Relaxed structures from a DFT study of Ir substituting for Al at the asymmetric 52.2° grain boundary (3 -4 0)/(2 -11 10) (Σ75) in CsCl-type IrAl

They can include metastable forms and reference structures, such as a clean host or a free molecule. Learned potentials proposed many of the starting structures, and made any amorphous part.

A form of the boundary (Al155Ir171), relaxed in r2SCAN:
326
Lattice="8.9808 0 -0.0044 -2.9936 14.968 0.0096 -0.1363 -3.8919 33.3944" pbc="T T T"
Ir 1.495 0.006 0.001
Ir 4.49 0 0
Al -0.011 12.878 0.302
Al 2.988 12.875 0.302
Al 5.978 12.877 0.303
Ir -1.509 10.779 0.586
Ir 1.487 10.776 0.584
Ir 4.48 10.778 0.586
Al -0.004 8.674 0.882
Al 2.992 8.675 0.882
Al 5.974 8.675 0.878
Ir 1.505 6.576 1.21
Ir 4.491 6.589 1.198
Ir 7.487 6.585 1.198
Al 0.015 4.486 1.513
Al 3.004 4.489 1.515
Al 5.998 4.494 1.507
Ir 1.511 2.39 1.791
Ir 4.502 2.392 1.783
Ir 7.497 2.384 1.778
Al -0.002 0.297 2.121
Al 3.002 0.3 2.119
Al 5.992 0.295 2.108
Ir -1.505 13.18 2.382
Ir 1.486 13.174 2.377
Ir 4.482 13.163 2.391
Al -0.019 11.079 2.676
Al 2.977 11.069 2.693
Al 5.971 11.073 2.692
Ir -1.519 8.972 2.94
Ir 1.495 8.964 2.947
Ir 4.476 8.969 2.964
Al 0.01 6.858 3.322
Al 5.988 6.872 3.343
Al 2.995 6.876 3.362
Ir 1.52 4.76 3.599
Ir 4.506 4.795 3.57
Ir 7.504 4.772 3.561
Al 0.024 2.677 3.906
Al 3.041 2.685 3.913
Al 6.013 2.683 3.866
Ir 1.51 0.598 4.182
Ir 4.514 0.604 4.185
Ir 7.478 0.591 4.183
Al 0.001 13.481 4.54
Al 2.958 13.47 4.495
Al 5.971 13.48 4.528
Ir -1.524 11.385 4.728
Ir 1.457 11.37 4.725
Ir 4.46 11.345 4.757
Al -0.036 9.237 4.951
Al 2.987 9.245 5.106
Al 5.928 9.252 5.079
Ir -1.497 7.158 5.341
Ir 1.491 7.153 5.381
Ir 4.494 7.184 5.401
Al 0.012 5.099 5.734
Al 3.023 5.1 5.747
Al 6.028 5.112 5.758
Ir 4.605 3.003 5.933
Ir 7.507 2.992 5.9
Ir 1.574 2.943 5.961
Al -0.029 0.867 6.341
Al 3.087 0.889 6.36
Ir 4.409 13.736 6.526
Al 5.998 0.912 6.564
Ir -1.519 13.784 6.555
Ir 1.521 13.795 6.569
Al 2.873 11.605 6.844
Al 5.995 11.714 6.851
Ir -1.47 9.499 6.95
Ir 1.332 9.49 6.969
Al -0.067 11.748 6.994
Ir 4.453 9.506 7.203
Al 6.316 7.464 7.732
Ir 1.492 5.263 7.793
Ir 7.536 5.283 7.789
Ir 4.536 5.474 7.755
Al 2.853 7.434 7.809
Al 0.016 3.128 7.924
Al 3.219 3.322 7.953
Ir 1.65 1.152 8.395
Ir 6.336 2.709 8.368
Ir 0.1 7.585 8.426
Al 8.698 -0.769 8.649
Ir 4.318 12.039 8.804
Ir 1.49 12.366 8.946
Ir 6.085 -0.277 8.987
Al 2.502 9.958 9.007
Al 6.109 10.302 9.005
Al 3.555 -0.264 9.081
Ir -0.313 10.283 9.135
Ir -1.313 12.887 9.258
Ir 8.076 1.361 9.64
Ir 4.779 7.684 9.612
Ir 4.251 2.186 9.874
Al 5.722 4.611 9.932
Al 1.718 3.039 10.054
Ir -0.739 3.933 10.127
Ir 3.263 5.113 10.214
Al 0.786 5.889 10.216
Ir 7.248 6.591 10.413
Ir 2.354 7.865 10.653
Al -0.053 8.513 10.783
Al 4.065 9.952 11.013
Al 2.979 12.748 11.03
Ir 6.503 9.21 11.062
Ir 1.479 10.662 11.176
Al -1.056 11.313 11.242
Al 0.926 -0.772 11.303
Ir 5.488 12.037 11.31
Al 4.923 0.466 11.538
Ir 0.417 13.372 11.461
Ir 7.376 -0.189 11.604
Ir 2.372 1.234 11.796
Al -0.108 1.982 11.89
Ir 6.353 2.662 11.913
Al 3.859 3.391 12.02
Ir 1.344 4.112 12.251
Al -1.17 4.853 12.323
Ir 5.338 5.47 12.396
Al 2.899 6.176 12.47
Ir 0.414 6.862 12.686
Al 6.897 7.491 12.765
Ir 4.423 8.223 12.84
Al 1.948 8.944 12.938
Ir -0.537 9.634 13.146
Al 5.935 10.364 13.173
Ir 3.451 11.053 13.269
Al 0.944 11.748 13.36
Ir -1.567 12.448 13.489
Al 4.918 13.138 13.478
Ir 5.415 -1.15 13.592
Al 2.915 -0.442 13.651
Ir 0.4 0.254 13.779
Al 6.883 0.964 13.796
Ir 4.403 1.653 13.957
Al 1.902 2.342 14.033
Ir -0.603 3.065 14.186
Al 5.879 3.746 14.184
Ir 3.386 4.449 14.393
Al 0.906 5.157 14.529
Ir 7.391 5.848 14.642
Al 4.892 6.541 14.695
Ir 2.417 7.247 14.844
Al -0.07 7.946 14.96
Ir 6.41 8.637 15.061
Al 3.925 9.337 15.099
Ir 1.443 10.039 15.273
Al -1.064 10.743 15.353
Ir 5.417 11.432 15.45
Al 2.923 12.139 15.505
Ir 0.424 12.836 15.627
Al 0.919 -1.431 15.699
Ir 7.403 -0.735 15.772
Al 4.909 -0.044 15.842
Ir 2.41 0.662 15.962
Al -0.083 1.354 16.046
Ir 6.402 2.057 16.142
Al 3.908 2.747 16.243
Ir 1.416 3.448 16.381
Al -1.075 4.139 16.475
Ir 5.409 4.843 16.565
Al 2.917 5.547 16.698
Ir 0.425 6.251 16.831
Al 6.909 6.956 16.922
Ir 4.419 7.646 17.015
Al 1.927 8.347 17.154
Ir -0.567 9.037 17.255
Al 5.917 9.74 17.35
Ir 3.424 10.432 17.434
Al 0.926 11.138 17.554
Ir -1.568 11.829 17.625
Al 4.916 12.525 17.697
Ir 5.411 -1.742 17.769
Al 2.912 -1.045 17.891
Ir 0.418 -0.338 17.946
Al 6.898 0.351 18.043
Ir 4.392 1.055 18.124
Al 1.91 1.757 18.298
Ir -0.576 2.457 18.336
Al 5.905 3.148 18.436
Ir 3.418 3.848 18.553
Al 0.942 4.553 18.701
Ir -1.556 5.246 18.754
Al 4.928 5.937 18.867
Ir 2.448 6.646 19.003
Al -0.045 7.349 19.213
Ir 6.438 8.029 19.211
Al 3.932 8.752 19.364
Ir 1.431 9.442 19.44
Al -1.048 10.13 19.601
Ir 5.435 10.84 19.618
Al 2.92 11.536 19.745
Ir 0.42 12.244 19.804
Al 0.917 -2.043 19.919
Ir 7.402 -1.354 19.908
Al 4.891 -0.654 20.037
Ir 2.384 0.041 20.128
Al -0.101 0.73 20.224
Ir 6.372 1.46 20.25
Al 3.886 2.15 20.459
Ir 1.411 2.871 20.556
Al -1.062 3.603 20.632
Ir 5.42 4.233 20.71
Al 2.935 4.919 20.926
Ir 0.496 5.624 21
Al 7.004 6.242 21.073
Ir 4.491 6.982 21.145
Al 1.975 7.703 21.376
Ir -0.519 8.432 21.484
Al 5.942 9.112 21.506
Ir 3.463 9.861 21.6
Ir -1.542 11.284 21.792
Ir 5.417 -2.278 21.935
Al 0.912 10.628 21.858
Ir 0.346 -0.943 22.087
Al 4.908 11.867 22.094
Al 6.891 -0.218 22.155
Ir 4.355 0.432 22.221
Ir -0.669 1.884 22.335
Al 2.856 -1.654 22.366
Al 1.769 1.143 22.384
Al 5.887 2.581 22.613
Ir 3.48 3.229 22.743
Ir -1.414 4.503 22.983
Al 5.048 5.205 23.18
Ir 2.571 5.981 23.182
Ir 6.573 7.161 23.27
Al 4.117 8.055 23.343
Al 0.113 6.484 23.464
Ir 1.583 8.908 23.523
Ir 1.056 3.411 23.785
Ir -2.241 9.733 23.756
Ir 7.148 -1.793 24.138
Ir 6.147 0.811 24.261
Al 2.28 11.359 24.315
Al -0.275 0.792 24.391
Al 3.333 1.136 24.389
Ir -0.25 11.371 24.409
Ir 4.344 -1.272 24.451
Ir 1.516 -0.944 24.592
Al -2.863 11.863 24.747
Ir 5.734 3.509 24.97
Ir -0.502 8.385 25.028
Ir 4.184 9.943 25.001
Al 2.615 7.772 25.444
Al 5.819 7.966 25.473
Al 2.981 3.66 25.587
Ir 1.298 5.62 25.641
Ir -1.701 5.811 25.608
Ir 4.343 5.832 25.604
Al -0.481 3.63 25.664
Ir 1.382 1.588 26.194
Al 5.901 -0.654 26.402
Ir 4.502 1.604 26.427
Ir 7.304 1.595 26.446
Al -0.16 -0.619 26.545
Al 2.961 -0.511 26.553
Ir 4.313 -2.701 26.827
Ir 7.354 -2.69 26.842
Al -0.164 10.182 26.833
Ir 1.425 -2.642 26.87
Al 2.747 10.205 27.036
Al 5.864 10.227 27.055
Ir 4.26 8.151 27.436
Ir -1.672 8.102 27.497
Ir 1.23 8.092 27.463
Al -0.194 5.982 27.639
Al 2.812 5.994 27.65
Al 5.822 5.995 27.662
Ir 1.34 3.91 27.996
Ir 4.344 3.941 28.015
Ir 7.332 3.937 28.055
Al -0.094 1.842 28.317
Al 2.847 1.849 28.29
Al 5.871 1.858 28.446
Ir 1.374 -0.25 28.639
Ir 4.377 -0.275 28.672
Ir 7.358 -0.291 28.669
Al -0.137 -2.385 28.868
Al 2.876 -2.376 28.901
Al 5.833 -2.387 28.856
Ir -1.644 10.503 29.213
Ir 1.32 10.49 29.212
Ir 4.325 10.496 29.214
Al -0.178 8.411 29.53
Al 2.793 8.409 29.483
Al 5.81 8.417 29.491
Ir -1.67 6.323 29.836
Ir 1.329 6.299 29.826
Ir 4.315 6.334 29.797
Al 2.839 4.218 30.035
Al -0.154 4.222 30.053
Al 5.824 4.237 30.075
Ir 1.359 2.125 30.432
Ir 4.34 2.13 30.45
Ir 7.354 2.122 30.457
Al -0.137 0.021 30.705
Al 2.858 0.026 30.704
Al 5.854 0.016 30.721
Ir 1.352 -2.069 31.006
Ir 4.348 -2.08 31.019
Ir 7.34 -2.086 31.014
Al -0.158 10.8 31.289
Al 2.832 10.795 31.277
Al 5.836 10.797 31.276
Ir -1.663 8.71 31.619
Ir 1.332 8.702 31.614
Ir 4.323 8.704 31.606
Al -0.164 6.601 31.889
Al 2.83 6.605 31.881
Al 5.82 6.609 31.883
Ir -1.652 4.509 32.198
Ir 1.343 4.505 32.198
Ir 4.33 4.518 32.187
Al -0.139 2.419 32.519
Al 2.842 2.419 32.515
Al 5.838 2.421 32.514
Ir 1.355 0.316 32.81
Ir 4.347 0.318 32.813
Ir 7.344 0.315 32.811
Al -0.143 -1.782 33.093
Al 2.846 -1.781 33.095
Al 5.845 -1.784 33.095
Ir 7.333 -3.879 33.386

A form of the boundary (Al155Ir171), relaxed in r2SCAN:
326
Lattice="8.9808 0 -0.0104 -2.9936 14.968 0.0017 -0.1965 -3.9876 33.4442" pbc="T T T"
Ir 1.495 0.007 0.006
Ir 4.49 0 0
Ir 4.454 14.957 -0.007
Al -0.01 12.882 0.31
Al 2.99 12.878 0.31
Al 5.979 12.879 0.312
Ir -1.508 10.778 0.593
Ir 1.489 10.776 0.589
Ir 4.481 10.777 0.593
Al -0.003 8.673 0.882
Al 2.993 8.676 0.884
Al 5.975 8.674 0.88
Ir 1.506 6.577 1.205
Ir 4.49 6.591 1.197
Ir 7.487 6.589 1.189
Al 0.013 4.488 1.507
Al 3.003 4.489 1.508
Al 5.996 4.495 1.5
Ir 1.508 2.395 1.782
Ir 4.495 2.387 1.771
Ir 7.498 2.385 1.761
Al 0 0.296 2.134
Al 2.99 0.298 2.144
Al 5.995 0.291 2.111
Ir -1.507 13.171 2.391
Ir 1.487 13.171 2.382
Ir 4.484 13.159 2.396
Al -0.017 11.077 2.678
Al 2.98 11.069 2.7
Al 5.971 11.072 2.699
Ir -1.516 8.97 2.941
Ir 1.497 8.963 2.948
Ir 4.478 8.967 2.967
Al 0.009 6.857 3.311
Al 5.987 6.868 3.339
Al 2.998 6.873 3.357
Ir 7.501 4.792 3.529
Ir 1.52 4.769 3.59
Ir 4.494 4.791 3.557
Al 6.007 2.68 3.824
Al 0.055 2.664 3.895
Al 3.018 2.676 3.908
Ir 1.511 0.588 4.205
Ir 4.519 0.597 4.187
Ir 7.484 0.594 4.187
Al 2.961 13.47 4.507
Al 5.984 13.491 4.545
Al 0.003 13.48 4.553
Ir -1.519 11.368 4.73
Ir 1.456 11.366 4.731
Ir 4.463 11.325 4.764
Al -0.026 9.236 4.958
Al 2.989 9.242 5.108
Al 5.935 9.245 5.077
Ir -1.486 7.16 5.335
Ir 1.493 7.153 5.375
Ir 4.49 7.183 5.403
Al 0.041 5.096 5.731
Al 6.035 5.136 5.748
Ir 7.497 3.061 5.789
Al 3.014 5.089 5.756
Ir 4.61 3.018 5.881
Ir 1.581 2.933 5.981
Al 3.106 0.881 6.339
Ir 4.412 13.63 6.52
Ir -0.171 0.88 6.624
Al 6.116 0.928 6.635
Ir -1.488 13.764 6.565
Ir 1.536 13.781 6.606
Al 2.869 11.565 6.852
Al 6.027 11.686 6.871
Ir -1.462 9.479 6.956
Ir 1.344 9.478 6.991
Al -0.072 11.72 6.988
Ir 4.469 9.489 7.204
Al 6.31 7.454 7.729
Ir 1.495 5.207 7.828
Ir 7.588 5.32 7.783
Ir 4.543 5.484 7.751
Al 2.807 7.393 7.801
Al -0.133 2.962 7.936
Al 3.319 3.289 7.973
Ir 6.142 3.045 8.139
Ir 1.767 1.186 8.421
Ir 0.115 7.574 8.469
Al 8.604 -0.539 8.739
Ir 4.329 12.031 8.801
Ir 6.036 -0.44 8.922
Ir 1.448 12.245 8.942
Al 2.554 9.891 9.027
Al 6.091 10.28 9.037
Al 3.49 -0.379 9.132
Ir -0.348 10.234 9.163
Ir -1.505 12.83 9.258
Ir 4.738 7.688 9.586
Al 6.9 1.594 9.868
Ir 4.258 2.094 9.93
Al 1.713 3.061 10.013
Al 5.686 4.584 10.018
Ir -0.807 3.756 10.124
Ir 3.241 5.091 10.24
Al 0.724 5.813 10.22
Ir 7.224 6.541 10.437
Ir 2.318 7.806 10.678
Al -0.08 8.466 10.814
Al 2.962 12.7 11.019
Ir 6.471 9.154 11.087
Al 4.035 9.888 11.068
Ir 1.455 10.606 11.188
Al 0.917 -0.841 11.338
Al -1.094 11.261 11.254
Ir 5.449 11.976 11.331
Ir 0.389 13.309 11.458
Ir 7.423 -0.209 11.585
Al 4.9 0.379 11.59
Ir 2.337 1.19 11.782
Al -0.131 1.899 11.816
Al 3.812 3.343 12.039
Ir 6.305 2.615 12.06
Ir 1.294 4.047 12.247
Al -1.208 4.785 12.326
Ir 5.309 5.408 12.452
Al 2.86 6.119 12.496
Ir 0.372 6.796 12.7
Al 6.858 7.434 12.791
Ir 4.387 8.162 12.875
Al 1.912 8.884 12.957
Ir -0.573 9.576 13.167
Al 5.897 10.305 13.199
Ir 3.412 11 13.298
Al 0.905 11.685 13.374
Ir -1.603 12.388 13.505
Al 4.88 13.083 13.494
Ir 5.373 -1.209 13.604
Al 2.874 -0.491 13.654
Ir 0.369 0.2 13.788
Al 6.858 0.887 13.837
Ir 4.362 1.596 13.991
Al 1.863 2.28 14.037
Ir -0.642 3.004 14.204
Al 5.832 3.713 14.283
Ir 3.336 4.39 14.414
Al 0.864 5.09 14.537
Ir 7.355 5.794 14.669
Al 4.851 6.489 14.733
Ir 2.373 7.186 14.865
Al -0.109 7.889 14.977
Ir 6.371 8.583 15.087
Al 3.885 9.281 15.126
Ir 1.404 9.982 15.295
Al -1.104 10.688 15.374
Ir 5.379 11.378 15.478
Al 2.883 12.079 15.534
Ir 0.383 12.776 15.648
Al 0.879 -1.486 15.714
Ir 7.361 -0.795 15.79
Al 4.864 -0.104 15.864
Ir 2.367 0.601 15.979
Al -0.12 1.295 16.063
Ir 6.361 1.994 16.175
Al 3.862 2.686 16.271
Ir 1.376 3.387 16.398
Al -1.114 4.075 16.493
Ir 5.365 4.788 16.601
Al 2.876 5.488 16.722
Ir 0.387 6.188 16.842
Al 6.866 6.901 16.95
Ir 4.376 7.59 17.045
Al 1.89 8.291 17.173
Ir -0.609 8.983 17.268
Al 5.872 9.682 17.381
Ir 3.385 10.375 17.464
Al 0.888 11.081 17.579
Ir -1.61 11.771 17.654
Al 4.873 12.462 17.729
Ir 5.368 -1.799 17.796
Al 2.869 -1.102 17.909
Ir 0.373 -0.402 17.966
Al 6.856 0.288 18.07
Ir 4.348 0.994 18.149
Al 1.867 1.695 18.317
Ir -0.619 2.394 18.356
Al 5.861 3.087 18.467
Ir 3.379 3.79 18.578
Al 0.901 4.487 18.71
Ir 7.378 5.183 18.764
Al 4.888 5.887 18.907
Ir 2.416 6.587 19.029
Al -0.08 7.263 19.16
Ir 6.394 7.972 19.24
Al 3.889 8.696 19.407
Ir 1.389 9.38 19.453
Al -1.106 10.09 19.607
Ir 5.383 10.776 19.656
Al 2.878 11.467 19.79
Ir 0.378 12.185 19.84
Al 0.872 -2.107 19.949
Ir 7.355 -1.411 19.938
Al 4.847 -0.709 20.069
Ir 2.34 -0.024 20.146
Al -0.145 0.671 20.245
Ir 6.325 1.4 20.277
Al 3.84 2.093 20.487
Ir 1.365 2.814 20.568
Al -1.106 3.543 20.652
Ir 5.38 4.181 20.743
Al 2.892 4.858 20.947
Ir 0.443 5.568 20.992
Al 6.96 6.191 21.117
Ir 4.458 6.929 21.196
Al 1.94 7.633 21.404
Ir -0.553 8.362 21.384
Al 5.883 9.077 21.627
Ir 3.415 9.787 21.662
Al 0.851 10.597 21.853
Ir -1.671 11.185 21.859
Ir 5.363 -2.332 21.985
Ir 0.302 -0.999 22.112
Al 4.835 11.817 22.105
Al 6.846 -0.285 22.19
Ir 4.297 0.371 22.256
Al 2.79 -1.724 22.425
Al 1.717 1.089 22.376
Ir -0.719 1.823 22.357
Al 5.832 2.511 22.629
Ir 3.433 3.171 22.766
Ir -1.472 4.435 23.007
Al 5.028 5.163 23.223
Ir 2.511 5.885 23.204
Ir 6.559 7.22 23.319
Al 0.066 6.392 23.425
Al 4.039 7.915 23.43
Ir 1.494 8.882 23.513
Al -1.148 9.382 23.575
Ir 1.014 3.289 23.857
Ir 7.257 -1.854 24.186
Ir 6.1 0.742 24.28
Al 2.262 11.356 24.311
Al -0.34 0.696 24.407
Al 3.198 1.085 24.417
Ir 4.304 -1.269 24.501
Ir -0.284 11.416 24.522
Ir 1.423 -1.055 24.643
Al -2.852 11.516 24.704
Ir 5.637 3.403 24.975
Ir 3.985 9.791 25.022
Ir -0.39 7.932 25.304
Al 2.433 7.688 25.471
Al 5.885 8.014 25.508
Al 2.945 3.584 25.643
Ir 4.257 5.769 25.615
Al -0.558 3.522 25.714
Ir 1.209 5.493 25.692
Ir -1.836 5.657 25.66
Ir 1.283 1.487 26.239
Al 5.824 -0.744 26.455
Ir 4.408 1.498 26.453
Ir 7.214 1.498 26.488
Al -0.275 -0.709 26.572
Al 2.883 -0.588 26.591
Ir 4.215 -2.805 26.838
Al -0.364 10.048 26.809
Ir 5.923 10.096 26.82
Ir 7.24 -2.787 26.878
Ir 1.339 -2.653 26.923
Al 2.646 10.095 27.104
Ir 4.171 8.043 27.462
Ir 1.142 7.959 27.563
Al -0.283 5.841 27.695
Al 2.738 5.887 27.687
Al 5.711 5.88 27.713
Ir -1.745 7.915 27.655
Ir 1.261 3.793 28.04
Ir 4.259 3.823 28.069
Ir 7.238 3.816 28.109
Al 2.763 1.734 28.336
Al -0.183 1.732 28.366
Al 5.778 1.741 28.486
Ir 4.296 -0.389 28.713
Ir 7.271 -0.391 28.713
Ir 1.289 -0.349 28.68
Al -0.233 -2.515 28.899
Al 2.791 -2.494 28.936
Al 5.749 -2.504 28.891
Ir 4.241 10.388 29.238
Ir -1.732 10.382 29.256
Ir 1.233 10.38 29.257
Al 2.734 8.301 29.536
Al 5.697 8.312 29.549
Al -0.255 8.296 29.62
Ir -1.749 6.184 29.915
Ir 1.258 6.185 29.887
Ir 4.232 6.207 29.854
Al -0.235 4.108 30.104
Al 2.754 4.103 30.086
Al 5.743 4.119 30.133
Ir 1.274 2.009 30.476
Ir 4.255 2.014 30.495
Ir 7.268 2.007 30.502
Al -0.219 -0.096 30.744
Al 2.772 -0.093 30.743
Al 5.769 -0.101 30.765
Ir 1.268 -2.182 31.048
Ir 4.265 -2.194 31.061
Ir 7.259 -2.195 31.053
Al -0.244 10.685 31.333
Al 2.762 10.678 31.3
Al 5.752 10.68 31.309
Ir -1.746 8.592 31.682
Ir 1.257 8.589 31.672
Ir 4.244 8.582 31.662
Al -0.244 6.481 31.944
Al 2.749 6.487 31.936
Al 5.739 6.489 31.937
Ir 1.262 4.385 32.247
Ir 4.246 4.399 32.239
Ir -1.735 4.388 32.254
Al -0.223 2.302 32.564
Al 2.759 2.301 32.56
Al 5.755 2.303 32.561
Ir 1.271 0.2 32.85
Ir 4.263 0.2 32.855
Ir 7.26 0.199 32.851
Al -0.227 -1.903 33.131
Al 2.762 -1.902 33.133
Al 5.762 -1.906 33.133
